Relaxed structures: I-42m Cu2HgSiTe4(001) on Fm-3m SnTe(100)

1 cell of Cu2HgSiTe4(001) on 2 of SnTe(100), with [100] along [001]; the film is strained by +3.5% and +3.5% in the plane and −5.0% along its normal. The learned potential PET-MAD placed the film on the substrate, for up to three pairs of terminations. DFT then relaxed up to 6 Å on each side of the interface, with the rest of the substrate held and the rest of the film rigid, and the same atoms of each slab alone.

The interface (8 Cu, 4 Hg, 4 Si, 14 Sn and 30 Te atoms), relaxed in r2SCAN+rVV10:
60
Lattice="4.4811 4.4811 0 -4.4811 4.4811 0 0 0 56" pbc="T T F"
Te 2.231 2.232 6.972
Te 2.231 6.713 6.972
Sn 0 0.02 7.076
Sn 0 4.501 7.076
Sn 2.232 2.244 9.994
Sn 2.232 6.725 9.994
Te -0.016 4.472 10.06
Te 4.465 4.472 10.06
Sn 0 0 13.294
Te -2.241 2.241 13.294
Te 2.24 2.24 13.294
Sn 0 4.481 13.294
Te 0 0 16.462
Sn -2.24 2.24 16.462
Sn 2.24 2.24 16.462
Te 0 4.481 16.462
Sn 0 0 19.631
Te -2.241 2.241 19.631
Te 2.24 2.24 19.631
Sn 0 4.481 19.631
Sn -2.207 2.267 22.801
Te -0.07 4.521 22.803
Te 4.432 4.521 22.815
Sn 2.216 2.272 22.907
Te 2.149 2.33 25.932
Sn -4.438 4.487 25.914
Sn 0.005 4.457 25.856
Te -2.306 2.328 26.085
Cu -0.863 2.954 28.197
Te -0.268 0.646 29.093
Te -0.686 5.294 29.109
Hg 1.725 5.11 30.617
Si -2.717 5.156 30.648
Te 1.767 2.714 32.197
Te -2.712 3.099 32.168
Cu -0.476 2.922 33.448
Cu -0.473 7.404 33.447
Te -0.663 0.687 34.714
Te -0.268 5.16 34.708
Hg -2.706 5.154 36.25
Si 1.772 5.159 36.249
Te -2.718 2.718 37.792
Te 1.771 3.114 37.786
Cu -0.473 2.923 39.051
Cu -0.476 7.403 39.051
Te -0.268 0.678 40.311
Te -0.663 5.168 40.317
Si -2.709 5.159 41.853
Hg 1.775 5.154 41.853
Te 1.763 2.718 43.396
Te -2.71 3.114 43.389
Cu -0.476 2.922 44.655
Cu -0.473 7.404 44.654
Te -0.646 0.673 45.916
Te -0.293 5.173 45.917
Si 1.769 5.156 47.422
Hg -2.716 5.144 47.588
Te -2.53 2.638 49.035
Te 1.602 3.186 49.028
Cu -0.462 7.406 49.004

The strained slab of I-42m Cu2HgSiTe4(001) alone (8 Cu, 4 Hg, 4 Si and 16 Te atoms), relaxed in r2SCAN+rVV10:
32
Lattice="4.4811 4.4811 0 -4.4811 4.4811 0 0 0 33.6" pbc="T T F"
Te -0.235 0.541 6.804
Cu -0.491 2.948 6.783
Te -0.746 5.355 6.803
Hg 1.75 5.182 8.306
Si -2.73 5.186 8.402
Te 1.747 2.76 9.932
Te -2.72 3.128 9.928
Cu -0.489 2.945 11.195
Cu -0.487 7.428 11.195
Te -0.677 0.71 12.461
Te -0.282 5.183 12.455
Hg -2.72 5.178 13.997
Si 1.759 5.183 13.996
Te -2.732 2.742 15.539
Te 1.758 3.137 15.533
Cu -0.487 2.947 16.798
Cu -0.489 7.426 16.798
Te -0.282 0.702 18.058
Te -0.677 5.191 18.064
Si -2.722 5.183 19.6
Hg 1.761 5.178 19.601
Te 1.749 2.742 21.143
Te -2.723 3.137 21.137
Cu -0.489 2.945 22.402
Cu -0.487 7.428 22.401
Te -0.659 0.697 23.663
Te -0.307 5.196 23.664
Si 1.756 5.179 25.169
Hg -2.73 5.168 25.335
Te -2.543 2.661 26.782
Te 1.589 3.209 26.775
Cu -0.476 7.429 26.751
